Relaxed structures: Ba4HfSn2RuO12

In Ba4HfSn2RuO12, every Hf atom was replaced by Ti or Zr. Each began in the structure of Ba4HfSn2RuO12, and the atoms and the lattice relaxed within its symmetry.

Ba4TiSn2RuO12 (R-3m), spin-polarized, relaxed in PBEsol (VASP):
{"group": "R-3m", "cell": {"a": 5.789, "c": 29.172}, "sites": [["Ba", "6c", 0, 0, 0.1311], ["Ba", "6c", 0, 0, 0.2853], ["O", "18h", 0.0135, 0.5067, 0.705], ["O", "18h", 0.0224, 0.5112, 0.1236], ["Ru", "3b", 0, 0, 0.5], ["Sn", "6c", 0, 0, 0.407], ["Ti", "3a", 0, 0, 0]]}

Ba4ZrSn2RuO12 (R-3m), spin-polarized, unstable to distortion according to a learned potential, relaxed in PBEsol (VASP):
{"group": "R-3m", "cell": {"a": 5.88, "c": 29.574}, "sites": [["Ba", "6c", 0, 0, 0.1332], ["Ba", "6c", 0, 0, 0.2822], ["O", "18h", 0.004, 0.502, 0.7073], ["O", "18h", 0.0235, 0.5117, 0.1246], ["Ru", "3b", 0, 0, 0.5], ["Sn", "6c", 0, 0, 0.4088], ["Zr", "3a", 0, 0, 0]]}
